Relaxed structures from a DFT study of the step N-H* + MoCl5 → N-MoCl4* + HCl on β-Si3N4(0001) with 6.0 NH2 and 6.0 NH per nm²

They can include metastable forms, forms that only their symmetry keeps from distorting, and reference structures, such as a clean host or a free molecule. Many lattices were held, and may come from another functional. Learned potentials proposed many of the starting structures, and made any amorphous part.

A slab (4 Cl, 44 H, 1 Mo, 69 N and 45 Si atoms, net moment 1 μB), relaxed in r2SCAN+rVV10 with the first 60 atoms held:
163
Lattice="13.1581 0 0 -6.5791 11.3953 0 0 0 21" pbc="T T F"
H 10.907 0.976 4.75
H 6.859 1.361 4.75
H 1.971 1.461 4.75
H 4.328 4.775 4.75
H 0.28 5.159 4.75
H 8.55 5.26 4.75
H -2.251 8.573 4.75
H 6.859 8.958 4.75
H 1.971 9.058 4.75
H 4.546 1.866 5.11
H -0.657 2.727 5.11
H 9.268 3.005 5.109
H -2.033 5.664 5.11
H 5.922 6.525 5.11
H 2.69 6.803 5.109
H 4.546 9.463 5.11
H -0.657 10.323 5.11
H -3.89 10.602 5.109
N 8.772 0 5.947
Si 10.487 0.212 5.947
Si 7.731 1.378 5.947
Si 1.52 2.207 5.947
N -0.203 2.392 5.947
N 4.609 2.426 5.947
N 8.752 2.779 5.947
N 2.193 3.798 5.947
Si 3.908 4.011 5.947
Si 1.152 5.177 5.947
Si 8.099 6.006 5.947
N -1.97 6.225 5.947
N 6.376 6.19 5.947
N 2.173 6.577 5.947
N -4.386 7.597 5.947
Si -2.672 7.809 5.947
Si 7.731 8.975 5.947
Si 1.52 9.804 5.947
N -0.203 9.989 5.947
N 4.609 10.023 5.947
N -4.406 10.375 5.947
N 4.386 0 7.399
N 10.985 1.02 7.399
N 1.97 1.372 7.399
N 6.782 1.406 7.399
Si 5.059 1.591 7.399
Si -1.152 2.42 7.399
Si 9.251 3.586 7.399
N -2.193 3.798 7.399
N 4.406 4.818 7.399
N 0.203 5.205 7.399
N 8.549 5.171 7.399
Si -1.52 5.39 7.399
Si 5.427 6.218 7.399
Si 2.672 7.384 7.399
N 4.386 7.597 7.399
N -2.173 8.617 7.399
N 1.97 8.969 7.399
N 6.782 9.003 7.399
Si 5.059 9.188 7.399
Si -1.152 10.017 7.399
Si -3.908 11.183 7.399
N -0.219 2.397 8.846
N 4.618 2.418 8.846
N 8.763 2.79 8.843
Si 3.91 3.998 8.848
Si 1.153 5.179 8.849
N -1.962 6.215 8.84
N 6.362 6.186 8.841
Si 1.5 9.81 8.844
N -0.22 9.986 8.847
N 4.611 10.005 8.85
N -4.398 10.393 8.845
Si 10.493 0.202 8.856
Si 7.738 1.393 8.854
Si 1.504 2.205 8.852
N 2.189 3.799 8.874
Si 8.09 6.008 8.851
N 2.187 6.582 8.855
N -4.386 7.599 8.87
Si -2.667 7.801 8.852
Si 7.741 8.99 8.853
N 2.192 11.392 8.875
N 10.99 1.002 10.307
N 1.96 1.385 10.303
N 6.797 1.425 10.302
Si 5.083 1.59 10.31
Si -1.166 2.407 10.309
Si 9.242 3.601 10.31
N 4.38 4.824 10.299
N 0.209 5.237 10.304
N 8.535 5.176 10.3
Si -1.525 5.391 10.305
Si 5.431 6.2 10.304
Si 2.706 7.429 10.261
N -2.169 8.602 10.301
N 1.943 8.96 10.31
N 6.801 9.019 10.304
Si 5.091 9.196 10.315
Si -1.17 10.006 10.31
Si -3.91 11.203 10.309
N 4.389 0.006 10.398
N -2.194 3.799 10.396
N 4.4 7.597 10.4
N -0.147 2.428 11.677
N 4.582 2.468 11.689
N 8.741 2.738 11.691
N 6.429 6.213 11.683
N -2.023 6.26 11.683
Si 1.53 9.859 11.738
N -0.158 10.006 11.688
N 4.555 10.055 11.685
N -4.411 10.339 11.687
Si 10.482 0.239 11.787
Si 7.708 1.381 11.785
Si 1.544 2.205 11.774
Si 3.911 4.024 11.768
Si 1.079 5.086 11.777
Si 8.127 6.009 11.769
N 2.185 6.553 11.761
Si -2.685 7.838 11.775
Si 7.731 8.968 11.775
N 8.773 0.02 11.879
N 2.2 3.812 11.898
N -4.387 7.6 11.9
H 3.042 6.283 12.305
H 4.211 1.839 12.402
H 9.48 2.709 12.396
H -0.541 2.986 12.433
H -2.454 5.632 12.365
H 6.096 6.907 12.355
H 1.755 7.258 12.382
H -3.662 10.3 12.381
H -0.514 10.641 12.405
H 4.394 9.461 12.494
N 4.277 5.017 13.114
N 10.896 1.117 13.199
N 6.727 1.261 13.179
N 2.116 1.413 13.184
N 0.126 5.142 13.179
N 8.7 5.195 13.171
H -0.595 5.851 13.226
N -2.281 8.747 13.171
N 6.754 8.875 13.175
N 1.97 8.975 13.184
H 5.23 5.293 13.297
H 1.82 0.464 13.362
H 11.875 1.244 13.414
H 6.094 2.009 13.416
H 8.382 4.255 13.36
H -1.317 8.9 13.431
H 6.13 9.612 13.462
H 10.388 0.81 14.025
H 7.178 0.873 14.003
H 2.113 1.967 14.03
H 3.739 4.93 13.966
H 8.734 5.747 14.017
H 7.153 8.426 13.987
H -2.807 8.502 14.001
H 0.646 5.121 14.051
Mo 2.109 8.878 14.897
Cl 2.277 6.556 15.378
Cl 4.41 8.969 15.357
Cl 2.067 11.141 15.562
Cl -0.085 8.739 15.699

A slab (4 Cl, 44 H, 1 Mo, 69 N and 45 Si atoms, net moment 1 μB), relaxed in rev-vdW-DF2 with the first 60 atoms held:
163
Lattice="13.1581 0 0 -6.5791 11.3953 0 0 0 21" pbc="T T F"
H 10.907 0.976 4.75
H 6.859 1.361 4.75
H 1.971 1.461 4.75
H 4.328 4.775 4.75
H 0.28 5.159 4.75
H 8.55 5.26 4.75
H -2.251 8.573 4.75
H 6.859 8.958 4.75
H 1.971 9.058 4.75
H 4.546 1.866 5.11
H -0.657 2.727 5.11
H 9.268 3.005 5.109
H -2.033 5.664 5.11
H 5.922 6.525 5.11
H 2.69 6.803 5.109
H 4.546 9.463 5.11
H -0.657 10.323 5.11
H -3.89 10.602 5.109
N 8.772 0 5.947
Si 10.487 0.212 5.947
Si 7.731 1.378 5.947
Si 1.52 2.207 5.947
N -0.203 2.392 5.947
N 4.609 2.426 5.947
N 8.752 2.779 5.947
N 2.193 3.798 5.947
Si 3.908 4.011 5.947
Si 1.152 5.177 5.947
Si 8.099 6.006 5.947
N -1.97 6.225 5.947
N 6.376 6.19 5.947
N 2.173 6.577 5.947
N -4.386 7.597 5.947
Si -2.672 7.809 5.947
Si 7.731 8.975 5.947
Si 1.52 9.804 5.947
N -0.203 9.989 5.947
N 4.609 10.023 5.947
N -4.406 10.375 5.947
N 4.386 0 7.399
N 10.985 1.02 7.399
N 1.97 1.372 7.399
N 6.782 1.406 7.399
Si 5.059 1.591 7.399
Si -1.152 2.42 7.399
Si 9.251 3.586 7.399
N -2.193 3.798 7.399
N 4.406 4.818 7.399
N 0.203 5.205 7.399
N 8.549 5.171 7.399
Si -1.52 5.39 7.399
Si 5.427 6.218 7.399
Si 2.672 7.384 7.399
N 4.386 7.597 7.399
N -2.173 8.617 7.399
N 1.97 8.969 7.399
N 6.782 9.003 7.399
Si 5.059 9.188 7.399
Si -1.152 10.017 7.399
Si -3.908 11.183 7.399
Si 10.495 0.209 8.872
Si 7.731 1.391 8.871
Si 1.509 2.2 8.868
N -0.219 2.399 8.858
N 4.617 2.417 8.859
N 8.765 2.788 8.856
N 2.189 3.799 8.892
Si 3.913 4.005 8.864
Si 1.145 5.178 8.865
Si 8.095 6.003 8.867
N -1.964 6.214 8.853
N 6.362 6.189 8.853
N 2.188 6.58 8.866
N -4.386 7.599 8.888
Si -2.664 7.808 8.869
Si 7.734 8.989 8.868
Si 1.504 9.804 8.862
N -0.219 9.988 8.859
N 4.609 10.005 8.861
N -4.396 10.392 8.857
N 2.192 11.391 8.894
N 10.996 0.999 10.337
N 1.957 1.382 10.333
N 6.797 1.431 10.333
Si 5.076 1.597 10.335
Si -1.157 2.409 10.334
Si 9.24 3.592 10.336
N 4.384 4.824 10.329
N 0.207 5.242 10.334
N 8.532 5.173 10.329
Si -1.532 5.397 10.331
Si 5.441 6.203 10.33
Si 2.702 7.418 10.288
N -2.164 8.602 10.33
N 1.937 8.956 10.341
N 6.8 9.025 10.333
Si 5.084 9.203 10.34
Si -1.16 10.009 10.336
Si -3.913 11.195 10.335
N 4.389 0.006 10.42
N -2.194 3.799 10.418
N 4.401 7.598 10.424
N -0.15 2.433 11.725
N 4.583 2.461 11.737
N 8.748 2.741 11.74
N 6.424 6.217 11.73
N -2.025 6.253 11.731
N -0.163 10.011 11.736
N 4.554 10.05 11.731
N -4.406 10.343 11.736
Si 10.488 0.246 11.833
Si 7.7 1.383 11.832
Si 1.548 2.199 11.818
Si 3.918 4.029 11.812
Si 1.071 5.089 11.822
Si 8.129 6.002 11.813
N 2.19 6.555 11.809
Si -2.678 7.844 11.82
Si 7.724 8.972 11.819
Si 1.533 9.85 11.786
N 8.774 0.021 11.929
N 2.202 3.813 11.944
N -4.387 7.602 11.949
H 4.179 1.823 12.441
H 9.511 2.689 12.434
H -2.486 5.617 12.404
H 3.062 6.272 12.352
H 6.1 6.943 12.392
H 1.774 7.279 12.439
H -3.632 10.28 12.419
H -0.512 10.683 12.44
H -0.539 3.027 12.47
H 4.355 9.434 12.528
N 6.71 1.247 13.234
N 2.138 1.408 13.236
N 4.277 5.04 13.163
N 0.109 5.129 13.234
N 8.719 5.186 13.223
N -2.283 8.771 13.223
N 6.732 8.859 13.224
N 1.977 8.961 13.24
N 10.895 1.141 13.251
H 5.237 5.328 13.341
H -0.633 5.83 13.268
H 1.85 0.445 13.411
H 8.408 4.232 13.406
H 11.881 1.292 13.461
H 6.06 1.994 13.47
H -1.31 8.934 13.483
H 6.1 9.602 13.514
H 3.741 4.937 14.027
H 7.162 8.431 14.044
H 10.391 0.82 14.086
H 7.178 0.868 14.066
H 2.116 1.967 14.09
H 0.64 5.136 14.112
H 8.732 5.744 14.078
H -2.809 8.505 14.058
Mo 2.11 8.866 14.969
Cl 2.248 6.539 15.461
Cl 4.406 8.928 15.466
Cl 2.091 11.14 15.613
Cl -0.082 8.759 15.783

A slab (4 Cl, 44 H, 1 Mo, 69 N and 45 Si atoms, net moment 1 μB), relaxed in PBEsol with the first 60 atoms held:
163
Lattice="13.1581 0 0 -6.5791 11.3953 0 0 0 21" pbc="T T F"
H 10.907 0.976 4.75
H 6.859 1.361 4.75
H 1.971 1.461 4.75
H 4.328 4.775 4.75
H 0.28 5.159 4.75
H 8.55 5.26 4.75
H -2.251 8.573 4.75
H 6.859 8.958 4.75
H 1.971 9.058 4.75
H 4.546 1.866 5.11
H -0.657 2.727 5.11
H 9.268 3.005 5.109
H -2.033 5.664 5.11
H 5.922 6.525 5.11
H 2.69 6.803 5.109
H 4.546 9.463 5.11
H -0.657 10.323 5.11
H -3.89 10.602 5.109
N 8.772 0 5.947
Si 10.487 0.212 5.947
Si 7.731 1.378 5.947
Si 1.52 2.207 5.947
N -0.203 2.392 5.947
N 4.609 2.426 5.947
N 8.752 2.779 5.947
N 2.193 3.798 5.947
Si 3.908 4.011 5.947
Si 1.152 5.177 5.947
Si 8.099 6.006 5.947
N -1.97 6.225 5.947
N 6.376 6.19 5.947
N 2.173 6.577 5.947
N -4.386 7.597 5.947
Si -2.672 7.809 5.947
Si 7.731 8.975 5.947
Si 1.52 9.804 5.947
N -0.203 9.989 5.947
N 4.609 10.023 5.947
N -4.406 10.375 5.947
N 4.386 0 7.399
N 10.985 1.02 7.399
N 1.97 1.372 7.399
N 6.782 1.406 7.399
Si 5.059 1.591 7.399
Si -1.152 2.42 7.399
Si 9.251 3.586 7.399
N -2.193 3.798 7.399
N 4.406 4.818 7.399
N 0.203 5.205 7.399
N 8.549 5.171 7.399
Si -1.52 5.39 7.399
Si 5.427 6.218 7.399
Si 2.672 7.384 7.399
N 4.386 7.597 7.399
N -2.173 8.617 7.399
N 1.97 8.969 7.399
N 6.782 9.003 7.399
Si 5.059 9.188 7.399
Si -1.152 10.017 7.399
Si -3.908 11.183 7.399
N -1.968 6.215 8.847
N 6.366 6.192 8.847
Si 10.494 0.21 8.865
Si 7.731 1.39 8.865
Si 1.509 2.201 8.861
N -0.217 2.401 8.853
N 4.614 2.418 8.853
N 8.765 2.785 8.85
N 2.189 3.799 8.891
Si 3.912 4.005 8.857
Si 1.145 5.176 8.86
Si 8.096 6.003 8.861
N 2.189 6.575 8.859
N -4.386 7.598 8.889
Si -2.665 7.808 8.862
Si 7.736 8.988 8.861
Si 1.505 9.805 8.855
N -0.217 9.991 8.853
N 4.607 10.008 8.854
N -4.395 10.389 8.852
N 2.192 11.392 8.893
N 11.006 1 10.323
N 1.949 1.374 10.321
N 6.789 1.437 10.32
Si 5.069 1.6 10.33
Si -1.154 2.415 10.328
Si 9.243 3.584 10.328
N 4.396 4.827 10.312
N 0.201 5.248 10.321
N 8.528 5.163 10.316
Si -1.537 5.397 10.323
Si 5.445 6.211 10.32
Si 2.706 7.412 10.279
N -2.157 8.604 10.317
N 1.939 8.948 10.324
N 6.796 9.032 10.319
Si 5.08 9.204 10.327
Si -1.159 10.016 10.326
Si -3.912 11.191 10.329
N 4.386 0.009 10.414
N 10.964 3.798 10.412
N 4.403 7.601 10.411
N -0.149 2.449 11.72
N 4.568 2.462 11.732
N 8.761 2.721 11.729
N -2.044 6.248 11.721
N 6.429 6.238 11.72
N -0.161 10.029 11.72
N 4.548 10.05 11.717
N -4.393 10.33 11.73
Si 10.483 0.245 11.807
Si 7.701 1.371 11.806
Si 1.55 2.211 11.792
Si 3.911 4.035 11.785
Si 1.078 5.105 11.801
Si 8.132 6.006 11.789
N 2.206 6.548 11.79
Si -2.681 7.846 11.797
Si 7.722 8.969 11.796
Si 1.53 9.844 11.759
N 8.774 0.012 11.909
N 2.199 3.821 11.922
N -4.387 7.603 11.939
H 3.092 6.219 12.317
H 6.152 7.029 12.34
H 4.068 1.832 12.391
H 9.561 2.59 12.38
H -0.492 3.124 12.425
H -2.583 5.621 12.356
H 1.833 7.285 12.442
H -3.584 10.191 12.371
H -0.459 10.774 12.385
H 4.289 9.427 12.493
N 4.263 5.093 13.097
H -0.701 5.792 13.126
N 6.692 1.212 13.185
N 10.875 1.167 13.204
N 2.173 1.394 13.175
H 8.499 4.173 13.248
N 0.09 5.14 13.188
N 8.749 5.161 13.161
H 5.222 5.435 13.19
N -2.282 8.797 13.177
N 6.708 8.832 13.18
N 1.973 8.944 13.202
H 1.944 0.4 13.258
H 11.858 1.391 13.367
H 5.986 1.923 13.371
H -1.303 9.025 13.367
H 6.031 9.552 13.43
H 7.154 0.865 14.037
H 3.781 4.995 13.994
H -2.737 8.498 14.042
H 7.153 8.463 14.022
H 10.411 0.828 14.059
H 2.094 1.888 14.065
H 0.59 5.25 14.08
H 8.701 5.652 14.055
Mo 2.102 8.863 14.926
Cl 2.215 6.549 15.399
Cl 4.375 8.911 15.433
Cl 2.102 11.131 15.524
Cl -0.062 8.785 15.752
